Relaxed structures: Cmce Ga(100) on Pnma InSbS3(001)

2 cells of Ga(100) on 2 of InSbS3(001), with [010] along [010]; the film is strained by +3.9% and +1.2% in the plane and −4.3% along its normal. The learned potential PET-MAD placed the film on the substrate, for up to three pairs of terminations. DFT then relaxed up to 6 Å on each side of the interface, with the rest of the substrate held and the rest of the film rigid, and the same atoms of each slab alone.

The interface (Ga48In12S36Sb12), relaxed in r2SCAN+rVV10:
108
Lattice="7.6539 0 0 0 9.3148 0 0 0 44.8" pbc="T T F"
S 2.871 7.647 6.581
S 6.698 7.647 6.581
Sb 0.962 9.114 7.512
Sb 4.789 9.114 7.512
S 0.959 4.524 7.706
S 4.786 4.524 7.706
In 2.874 5.961 8.593
In 6.701 5.961 8.593
S 2.869 1.451 9.148
S 6.696 1.451 9.148
S 0.961 7.773 9.57
S 4.788 7.773 9.57
In 0.961 3.293 9.928
In 4.788 3.293 9.928
S 2.876 4.712 10.866
S 6.703 4.712 10.866
Sb 2.871 0.223 11.333
Sb 6.698 0.223 11.333
S 0.957 1.771 12.072
S 4.784 1.771 12.072
S 0.957 6.428 13.23
S 4.784 6.428 13.23
Sb 2.87 4.899 14.012
Sb 6.697 4.899 14.012
S 2.87 0.031 14.426
S 6.697 0.031 14.426
In 0.957 7.915 15.382
In 4.784 7.915 15.382
S 0.957 3.176 15.76
S 4.784 3.176 15.76
S 2.87 6.138 16.207
S 6.697 6.138 16.207
In 2.87 1.4 16.585
In 6.697 1.4 16.585
S 0.957 9.284 17.542
S 4.784 9.284 17.542
Sb 0.957 4.416 17.956
Sb 4.784 4.416 17.956
S 2.87 2.887 18.738
S 6.697 2.887 18.738
S 2.87 7.544 19.896
S 6.697 7.544 19.896
Sb 4.781 9.087 20.648
Sb 0.957 9.105 20.666
S 0.968 4.6 21.045
S 4.791 4.59 21.06
In 2.886 5.99 22
In 6.71 5.979 21.997
S 2.868 1.526 22.402
S 6.737 1.503 22.418
S 0.985 7.81 22.84
S 4.785 7.842 22.875
In 0.961 3.299 23.277
In 4.817 3.287 23.302
S 2.89 4.738 24.223
S 6.708 4.766 24.229
Sb 2.934 0.006 24.429
Sb 6.832 0.07 24.551
S 4.817 1.585 25.341
S 0.902 1.735 25.48
Ga 3.866 4.893 27.232
Ga 0.052 7.585 27.233
Ga 7.64 3.408 27.288
Ga 1.437 5.451 27.298
Ga 5.285 6.974 27.318
Ga 1.431 0.424 27.541
Ga 5.247 2.754 27.476
Ga 3.826 9.022 27.459
Ga 5.159 0.888 29.419
Ga 1.339 2.28 29.434
Ga 3.64 3.266 29.545
Ga 5.306 5.407 29.545
Ga 1.46 6.998 29.514
Ga 7.445 9.19 29.546
Ga 0.071 4.682 29.645
Ga 3.882 7.715 29.68
Ga 1.453 0.776 31.604
Ga 5.271 2.355 31.603
Ga 3.842 0.056 31.681
Ga 0.01 3.064 31.672
Ga 3.879 4.703 31.734
Ga 1.499 5.439 31.689
Ga 5.345 7.002 31.676
Ga 0.06 7.743 31.709
Ga 0.052 0.038 33.782
Ga 5.329 0.761 33.778
Ga 1.493 2.385 33.775
Ga 3.883 3.068 33.781
Ga 0.052 4.695 33.782
Ga 5.329 5.418 33.778
Ga 1.493 7.043 33.775
Ga 3.883 7.726 33.781
Ga 1.516 0.858 35.938
Ga 5.343 2.28 35.944
Ga 0.036 3.18 35.945
Ga 3.86 4.605 35.939
Ga 1.516 5.515 35.938
Ga 5.343 6.937 35.944
Ga 0.036 7.838 35.945
Ga 3.86 9.262 35.939
Ga 0.135 0.165 38.155
Ga 5.234 0.653 38.159
Ga 1.413 2.495 38.154
Ga 3.97 2.979 38.162
Ga 0.135 4.822 38.155
Ga 5.234 5.311 38.159
Ga 1.413 7.152 38.154
Ga 3.97 7.636 38.162

The strained slab of Cmce Ga(100) alone (Ga48), relaxed in r2SCAN+rVV10:
48
Lattice="7.6539 0 0 0 9.3148 0 0 0 24" pbc="T T F"
Ga 3.951 0.169 6.656
Ga 1.445 0.6 6.66
Ga 5.267 2.504 6.654
Ga 0.123 2.924 6.662
Ga 3.951 4.826 6.655
Ga 1.446 5.258 6.659
Ga 5.267 7.162 6.655
Ga 0.123 7.581 6.661
Ga 5.378 0.876 8.836
Ga 1.556 2.223 8.84
Ga 3.85 3.207 8.844
Ga 0.021 4.554 8.842
Ga 5.378 5.533 8.836
Ga 1.556 6.881 8.84
Ga 3.85 7.865 8.844
Ga 0.02 9.212 8.842
Ga 3.902 0.057 10.974
Ga 1.504 0.709 10.968
Ga 5.331 2.389 10.961
Ga 0.075 3.035 10.962
Ga 3.902 4.714 10.974
Ga 1.504 5.367 10.968
Ga 5.33 7.046 10.961
Ga 0.074 7.693 10.962
Ga 0.069 0.019 13.073
Ga 5.346 0.742 13.069
Ga 1.51 2.367 13.066
Ga 3.9 3.05 13.072
Ga 0.069 4.677 13.073
Ga 5.346 5.4 13.069
Ga 1.51 7.024 13.066
Ga 3.9 7.707 13.072
Ga 1.532 0.84 15.229
Ga 5.359 2.262 15.235
Ga 0.053 3.162 15.236
Ga 3.877 4.586 15.23
Ga 1.532 5.497 15.229
Ga 5.359 6.919 15.235
Ga 0.053 7.82 15.236
Ga 3.877 9.244 15.23
Ga 0.152 0.146 17.446
Ga 5.251 0.635 17.45
Ga 1.43 2.477 17.445
Ga 0.152 4.804 17.446
Ga 5.251 5.292 17.45
Ga 1.43 7.134 17.445
Ga 3.986 2.961 17.453
Ga 3.986 7.618 17.453
